Relaxed structures from a DFT study of I in place of one Rh atom 0.5 Å below the Si-terminated MnP-type RhSi(011) surface; axes b < a < c

They can include metastable forms, forms that only their symmetry keeps from distorting, and reference structures, such as a clean host or a free molecule. Many lattices were held, and may come from another functional. Learned potentials proposed many of the starting structures, and made any amorphous part.

A slab (1 I, 31 Rh and 32 Si atoms), relaxed in rev-vdW-DF2 with the first 20 atoms held:
64
Lattice="9.0261 0 0 -2.1576 8.7645 0 0 0 23.6" pbc="T T F"
Si 0.008 1.305 5.5
Si 6.682 4.062 5.5
Si 3.442 5.688 5.5
Si 1.09 8.444 5.5
Rh -0.078 3.615 6.226
Rh 4.418 3.594 6.226
Rh -1.174 7.976 6.226
Rh 3.356 7.998 6.226
Rh 2.271 1.739 6.491
Rh 6.801 1.761 6.491
Rh 1.209 6.143 6.491
Rh 5.705 6.121 6.491
Si 4.537 1.292 7.217
Si 2.185 4.05 7.217
Si -1.054 5.675 7.217
Si 5.619 8.432 7.217
Si 1.077 0.468 8.293
Si 7.751 3.225 8.293
Si 4.511 4.85 8.293
Si 2.159 7.607 8.293
Rh 5.497 2.736 9.048
Rh 4.451 7.15 9.039
Rh 1.021 2.766 9.061
Rh -0.089 7.122 9.068
Rh 3.35 0.877 9.287
Rh 7.895 0.922 9.273
Rh 2.308 5.302 9.284
Rh 6.779 5.271 9.273
Si 5.637 0.43 9.981
Si 3.266 3.19 10.013
Si 0.044 4.829 9.992
Si 6.692 7.578 10.028
Si -0.173 2.361 11.108
Si 5.6 4.005 11.092
Si 3.281 6.735 11.11
Si 0.015 8.375 11.124
Rh 6.575 1.909 11.805
Rh 0.99 6.269 11.841
Rh 2.077 1.916 11.867
Rh 5.534 6.284 11.901
Rh 4.455 0.026 12.022
Rh 7.849 4.451 12.019
Rh 8.964 0.062 12.075
Rh 3.385 4.429 12.069
Si 4.364 2.337 12.76
Si 1.098 3.983 12.821
Si -1.235 6.736 12.842
Si 4.548 8.367 12.827
Si 7.058 3.075 13.851
Si 1.002 1.385 14.026
Si 4.407 5.723 13.968
Si 1.241 7.517 13.97
Rh 3.425 1.119 14.514
Rh 2.176 5.314 14.572
Rh 7.746 0.939 14.668
Rh 6.699 5.281 14.697
Rh 0.122 3.49 14.913
Rh -1.041 7.888 14.88
Rh 3.47 7.903 14.86
Si 2.5 3.12 15.231
Si 5.539 1.511 15.374
Si -0.005 5.831 15.381
Si 5.722 7.42 15.352
I 5.681 3.928 16.873

A slab (1 I, 31 Rh and 32 Si atoms), relaxed in rev-vdW-DF2 with the first 20 atoms held:
64
Lattice="9.0261 0 0 -2.1576 8.7645 0 0 0 23.6" pbc="T T F"
Si 0.008 1.305 5.5
Si 6.682 4.062 5.5
Si 3.442 5.688 5.5
Si 1.09 8.444 5.5
Rh -0.078 3.615 6.226
Rh 4.418 3.594 6.226
Rh -1.174 7.976 6.226
Rh 3.356 7.998 6.226
Rh 2.271 1.739 6.491
Rh 6.801 1.761 6.491
Rh 1.209 6.143 6.491
Rh 5.705 6.121 6.491
Si 4.537 1.292 7.217
Si 2.185 4.05 7.217
Si -1.054 5.675 7.217
Si 5.619 8.432 7.217
Si 1.077 0.468 8.293
Si 7.751 3.225 8.293
Si 4.511 4.85 8.293
Si 2.159 7.607 8.293
Rh 5.499 2.735 9.056
Rh 1.022 2.767 9.061
Rh -0.09 7.117 9.06
Rh 4.456 7.149 9.057
Rh 3.346 0.878 9.279
Rh 7.891 0.926 9.277
Rh 2.305 5.307 9.275
Rh 6.781 5.261 9.275
Si 5.633 0.444 9.99
Si 3.268 3.192 10.003
Si 0.044 4.829 9.994
Si 6.699 7.575 10.004
Si -0.203 2.374 11.104
Si 5.582 4.023 11.1
Si 3.242 6.756 11.108
Si -0.001 8.394 11.107
Rh 2.061 1.941 11.828
Rh 6.544 1.929 11.817
Rh 0.966 6.29 11.819
Rh 5.505 6.318 11.842
Rh 4.423 0.05 12.012
Rh 8.947 0.082 12.031
Rh 7.844 4.436 12.001
Rh 3.357 4.457 12.045
Si 4.34 2.368 12.79
Si 1.076 3.988 12.789
Si -1.259 6.744 12.789
Si 4.528 8.377 12.795
Si 0.939 1.418 13.986
Si 6.807 3.102 13.96
Si 4.381 5.661 13.983
Si 1.185 7.532 13.953
Rh 3.351 1.14 14.489
Rh 2.12 5.311 14.542
Rh 6.71 5.404 14.523
Rh 7.696 0.925 14.583
Rh -0.006 3.519 14.823
Rh -1.07 7.926 14.825
Rh 3.406 7.897 14.79
Si 2.377 3.114 15.237
Si -0.075 5.841 15.349
Si 5.665 7.418 15.312
Si 5.472 1.441 15.462
I 5.566 2.374 17.78

A slab (1 I, 31 Rh and 32 Si atoms), relaxed in rev-vdW-DF2 with the first 20 atoms held:
64
Lattice="9.0261 0 0 -2.1576 8.7645 0 0 0 23.6" pbc="T T F"
Si 0.008 1.305 5.5
Si 6.682 4.062 5.5
Si 3.442 5.688 5.5
Si 1.09 8.444 5.5
Rh -0.078 3.615 6.226
Rh 4.418 3.594 6.226
Rh -1.174 7.976 6.226
Rh 3.356 7.998 6.226
Rh 2.271 1.739 6.491
Rh 6.801 1.761 6.491
Rh 1.209 6.143 6.491
Rh 5.705 6.121 6.491
Si 4.537 1.292 7.217
Si 2.185 4.05 7.217
Si -1.054 5.675 7.217
Si 5.619 8.432 7.217
Si 1.077 0.468 8.293
Si 7.751 3.225 8.293
Si 4.511 4.85 8.293
Si 2.159 7.607 8.293
Rh -0.097 7.121 9.041
Rh 5.499 2.738 9.058
Rh 1.022 2.768 9.057
Rh 4.459 7.146 9.065
Rh 3.347 0.881 9.272
Rh 7.901 0.923 9.276
Rh 2.309 5.301 9.283
Rh 6.779 5.262 9.276
Si 5.638 0.445 9.985
Si 3.266 3.194 10.004
Si 0.039 4.827 9.977
Si 6.7 7.574 10.015
Si -0.189 2.385 11.113
Si 5.592 4.017 11.112
Si 3.242 6.758 11.113
Si -0.007 8.404 11.096
Rh 2.075 1.948 11.82
Rh 6.564 1.91 11.807
Rh 0.97 6.301 11.782
Rh 5.503 6.325 11.839
Rh 4.415 0.055 11.989
Rh 8.955 0.091 12.038
Rh 7.846 4.443 12
Rh 3.341 4.489 12.079
Si 4.338 2.345 12.75
Si 1.092 4.068 12.787
Si -1.245 6.735 12.767
Si 4.517 8.383 12.806
Si 6.819 3.128 13.932
Si 1.251 7.428 13.937
Si 0.949 1.424 13.979
Si 4.225 5.814 14.005
Rh 3.289 1.04 14.52
Rh 6.675 5.444 14.51
Rh 7.725 0.946 14.579
Rh 4.489 3.577 14.737
Rh 0.027 3.627 14.791
Rh -1.021 7.895 14.767
Rh 3.4 7.907 14.832
Si 2.259 3.155 15.225
Si 5.499 1.482 15.321
Si 5.697 7.438 15.305
Si -0.232 5.805 15.599
I 0.385 6.225 17.978

A slab (1 I, 31 Rh and 32 Si atoms), relaxed in rev-vdW-DF2 with the first 20 atoms held:
64
Lattice="9.0261 0 0 -2.1576 8.7645 0 0 0 23.6" pbc="T T F"
Si 0.008 1.305 5.5
Si 6.682 4.062 5.5
Si 3.442 5.688 5.5
Si 1.09 8.444 5.5
Rh -0.078 3.615 6.226
Rh 4.418 3.594 6.226
Rh -1.174 7.976 6.226
Rh 3.356 7.998 6.226
Rh 2.271 1.739 6.491
Rh 6.801 1.761 6.491
Rh 1.209 6.143 6.491
Rh 5.705 6.121 6.491
Si 4.537 1.292 7.217
Si 2.185 4.05 7.217
Si -1.054 5.675 7.217
Si 5.619 8.432 7.217
Si 1.077 0.468 8.293
Si 7.751 3.225 8.293
Si 4.511 4.85 8.293
Si 2.159 7.607 8.293
Rh -0.097 7.121 9.039
Rh 5.501 2.739 9.062
Rh 1.022 2.767 9.064
Rh 4.456 7.148 9.055
Rh 3.348 0.88 9.272
Rh 7.902 0.92 9.276
Rh 2.31 5.299 9.282
Rh 6.778 5.265 9.28
Si 5.644 0.446 9.981
Si 3.269 3.194 10.011
Si 0.035 4.823 9.979
Si 6.697 7.575 10.022
Si -0.183 2.366 11.12
Si 5.606 4.005 11.116
Si 3.264 6.753 11.108
Si -0.011 8.398 11.092
Rh 2.084 1.942 11.822
Rh 6.573 1.899 11.824
Rh 0.985 6.292 11.775
Rh 5.518 6.305 11.855
Rh 4.426 0.058 11.993
Rh 7.858 4.431 12.02
Rh 8.962 0.071 12.067
Rh 3.353 4.482 12.092
Si 4.354 2.352 12.767
Si 1.104 4.047 12.788
Si -1.249 6.714 12.778
Si 4.505 8.354 12.849
Si 1.272 7.508 13.843
Si 0.946 1.421 13.981
Si 6.823 3.114 13.958
Si 4.299 5.8 13.997
Rh 3.298 1.054 14.522
Rh 7.717 0.902 14.594
Rh 6.716 5.432 14.586
Rh 0.04 3.616 14.801
Rh 4.505 3.564 14.768
Rh -0.987 7.883 14.775
Rh 3.372 7.842 14.988
Si 2.268 3.138 15.263
Si 5.722 7.421 15.339
Si 5.507 1.449 15.358
Si -0.064 5.825 15.48
I 2.013 6.612 17.123

A slab (1 I, 31 Rh and 32 Si atoms), relaxed in rev-vdW-DF2 with the first 20 atoms held:
64
Lattice="9.0261 0 0 -2.1576 8.7645 0 0 0 23.6" pbc="T T F"
Si 0.008 1.305 5.5
Si 6.682 4.062 5.5
Si 3.442 5.688 5.5
Si 1.09 8.444 5.5
Rh -0.078 3.615 6.226
Rh 4.418 3.594 6.226
Rh -1.174 7.976 6.226
Rh 3.356 7.998 6.226
Rh 2.271 1.739 6.491
Rh 6.801 1.761 6.491
Rh 1.209 6.143 6.491
Rh 5.705 6.121 6.491
Si 4.537 1.292 7.217
Si 2.185 4.05 7.217
Si -1.054 5.675 7.217
Si 5.619 8.432 7.217
Si 1.077 0.468 8.293
Si 7.751 3.225 8.293
Si 4.511 4.85 8.293
Si 2.159 7.607 8.293
Rh 1.017 2.76 9.039
Rh -0.077 7.105 9.028
Rh 5.504 2.764 9.086
Rh 4.409 7.189 9.073
Rh 2.289 5.283 9.192
Rh 3.367 0.897 9.309
Rh 7.916 0.909 9.288
Rh 6.773 5.281 9.301
Si 0.017 4.752 9.994
Si 5.658 0.512 10.089
Si 3.267 3.214 10.136
Si 6.694 7.577 10.103
Si 3.459 6.312 11.011
Si 0.057 8.345 10.999
Si -0.002 2.275 11.16
Si 5.743 3.916 11.174
Rh 1.084 6.07 11.656
Rh 6.719 1.732 11.935
Rh 2.298 1.828 12.014
Rh 5.637 6.242 12.033
Rh -1.034 4.296 12.126
Rh -1.949 8.721 12.232
Rh 3.529 4.335 12.336
Si -1.043 6.6 12.912
Si 4.575 2.287 12.967
Si 1.25 3.954 12.982
Si 4.824 8.331 12.961
I 2.006 7.975 13.118
Si 1.205 1.338 14.144
Si 7.053 3.026 14.056
Si 4.59 5.713 14.181
Rh 7.956 0.833 14.746
Rh 6.929 5.346 14.698
Rh 2.352 5.268 14.949
Rh 3.492 0.981 15
Rh 0.232 3.404 15.014
Rh 4.773 3.445 15.008
Rh -0.804 7.842 15.035
Rh 3.705 7.79 15.213
Si 0.081 5.688 15.431
Si 5.838 1.428 15.556
Si 2.494 3.032 15.61
Si 5.99 7.352 15.57
Si 1.465 7.556 16.068
